Relaxed point defects in Sr2MgAg2 (P4/mbm)

Each is one defect in a periodic cell, named by the atoms that it adds and removes. Nearby atoms may have rearranged, and its site needn't be the most stable one. Unless it was free, the lattice is the bulk crystal's, which may come from another functional.

One Sr vacancy (Ag24Mg12Sr23), relaxed in r2SCAN:
59
Lattice="8.1417 8.1417 0 0 16.2834 0 16.2834 16.2834 13.4688" pbc="T T T"
Ag 5.045 17.259 0.043
Ag 1.226 3.333 0.085
Mg 8.082 8.096 0.127
Ag 5.166 9.238 0.112
Ag 0.972 11.136 0.063
Mg 4.024 12.154 0.127
Ag 7.402 13.44 0.085
Ag 3.031 15.245 0.056
Mg 8.092 16.273 0.056
Mg 4.059 20.306 0.056
Ag 7.063 21.327 0.063
Ag 2.013 6.085 0.877
Sr 5.277 6.672 2.269
Sr 6.857 10.929 2.272
Sr 5.503 14.834 2.271
Sr 10.741 17.491 2.269
Sr 6.684 18.898 2.269
Sr 9.529 21.743 2.27
Sr 10.761 25.858 2.271
Ag 10.172 14.244 3.681
Mg 8.08 8.092 4.414
Ag 13.306 17.378 4.429
Mg 12.161 20.294 4.414
Ag 9.375 11.484 4.454
Ag 7.411 13.447 4.454
Mg 8.092 16.278 4.486
Ag 9.114 19.278 4.478
Ag 7.064 21.328 4.478
Ag 11.173 23.387 4.485
Ag 13.188 25.402 4.498
Mg 12.206 28.447 4.486
Sr 13.659 14.898 6.708
Sr 10.826 17.731 6.708
Sr 14.914 18.986 6.652
Sr 9.549 21.763 6.738
Sr 13.63 22.949 6.717
Sr 10.735 25.844 6.717
Sr 14.827 27.041 6.734
Sr 9.638 13.71 6.855
Ag 11.306 15.378 9.006
Mg 16.26 16.311 9.003
Ag 13.307 17.379 9.003
Ag 17.284 19.344 9.005
Mg 12.239 20.332 9.003
Ag 15.271 21.356 9.005
Ag 11.189 23.403 9.004
Mg 16.293 24.472 9.006
Ag 13.193 25.407 9.005
Ag 17.282 27.456 9.005
Mg 12.258 28.507 9.006
Ag 15.242 29.496 9.005
Sr 17.78 21.853 11.16
Sr 21.803 23.041 11.301
Sr 18.968 25.875 11.301
Sr 14.826 27.04 11.278
Sr 17.69 29.904 11.271
Sr 21.77 31.091 11.291
Sr 18.877 33.984 11.291
Sr 14.913 18.985 11.353

One Mg vacancy (Ag24Mg11Sr24), relaxed in r2SCAN:
59
Lattice="8.1417 8.1417 0 0 16.2834 0 16.2834 16.2834 13.4688" pbc="T T T"
Ag 1.147 3.347 0
Mg 4.071 4.071 0
Ag 2.979 7.14 0
Mg 0 8.142 0
Ag 4.795 9.289 0
Ag 1.002 11.121 0
Mg 4.071 12.213 0
Ag 7.14 13.305 0
Ag 3.347 15.136 0
Ag 5.163 17.285 0
Ag 6.994 21.078 0
Sr 5.521 6.728 2.157
Sr 6.728 10.763 2.157
Sr 2.621 17.697 2.157
Sr 9.555 21.804 2.157
Sr 9.557 13.684 2.314
Sr 5.542 14.868 2.314
Sr 10.741 17.699 2.314
Sr 6.726 18.883 2.314
Ag 9.123 11.15 4.449
Ag 13.275 17.264 4.449
Ag 7.161 21.417 4.449
Ag 11.15 23.444 4.449
Mg 8.142 8.142 4.518
Mg 12.213 12.213 4.458
Ag 7.1 13.152 4.509
Ag 11.273 15.242 4.509
Ag 9.183 19.414 4.509
Mg 12.213 20.354 4.458
Ag 13.152 25.467 4.509
Mg 8.142 16.283 4.608
Sr 9.571 13.622 6.734
Sr 13.669 14.836 6.734
Sr 10.803 17.712 6.734
Sr 14.836 18.898 6.734
Sr 9.59 21.811 6.734
Sr 13.622 22.996 6.734
Sr 10.756 25.873 6.734
Sr 14.854 27.087 6.734
Mg 16.283 24.425 8.861
Mg 12.213 12.213 9.011
Ag 11.273 15.242 8.96
Mg 16.283 16.283 8.951
Ag 13.275 17.264 9.02
Ag 17.264 19.292 9.02
Mg 12.213 20.354 9.011
Ag 15.242 21.294 8.96
Ag 11.15 23.444 9.02
Ag 13.152 25.467 8.96
Ag 17.325 27.556 8.96
Ag 15.303 29.559 9.02
Sr 17.699 21.826 11.155
Sr 13.684 23.01 11.155
Sr 18.883 25.841 11.155
Sr 14.868 27.024 11.155
Sr 14.87 18.904 11.311
Sr 21.804 23.012 11.311
Sr 17.697 29.946 11.311
Sr 18.904 33.98 11.311

One Ag vacancy (Ag23Mg12Sr24), relaxed in r2SCAN:
59
Lattice="8.1417 8.1417 0 0 16.2834 0 16.2834 16.2834 13.4688" pbc="T T T"
Ag 1.044 3.081 0
Ag 5.114 9.185 0
Ag 0.966 11.174 0
Mg 4.068 12.219 0
Ag 7.152 13.256 0
Ag 3.05 15.262 0
Mg 0.006 16.28 0
Mg 7.959 16.339 0
Ag 5.059 17.272 0
Mg 4.126 20.172 0
Ag 7.103 21.32 0
Sr 5.504 6.719 2.204
Sr 6.724 10.795 2.243
Sr 9.612 13.683 2.18
Sr 10.79 17.717 2.204
Sr 9.561 21.774 2.234
Sr 5.485 14.835 2.259
Sr 6.697 18.91 2.277
Sr 10.765 25.839 2.259
Mg 8.125 8.132 4.487
Ag 9.181 11.251 4.473
Mg 12.2 12.234 4.464
Ag 7.18 13.251 4.473
Ag 11.216 15.287 4.455
Mg 8.163 16.271 4.464
Ag 13.226 17.297 4.476
Ag 9.154 19.337 4.481
Mg 12.203 20.338 4.487
Ag 7.124 21.366 4.481
Ag 11.188 23.401 4.499
Ag 13.205 25.418 4.508
Sr 9.595 13.666 6.734
Sr 13.642 14.859 6.734
Sr 10.788 17.713 6.734
Sr 14.863 18.934 6.734
Sr 9.562 21.774 6.734
Sr 13.646 22.976 6.734
Sr 10.763 25.858 6.734
Sr 14.847 27.06 6.734
Mg 12.2 12.234 9.005
Ag 11.216 15.287 9.013
Mg 16.267 16.274 8.982
Ag 13.226 17.297 8.993
Ag 17.322 19.392 8.996
Mg 12.203 20.338 8.982
Ag 15.322 21.393 8.996
Ag 11.188 23.401 8.97
Mg 16.305 24.412 9.005
Ag 13.205 25.418 8.96
Ag 17.295 27.478 8.988
Ag 15.266 29.508 8.988
Sr 14.866 18.937 11.226
Sr 13.627 22.977 11.21
Sr 14.839 27.052 11.192
Sr 17.703 29.915 11.235
Sr 18.906 33.981 11.21
Sr 13.646 14.861 11.265
Sr 17.754 21.825 11.289
Sr 18.932 25.858 11.265
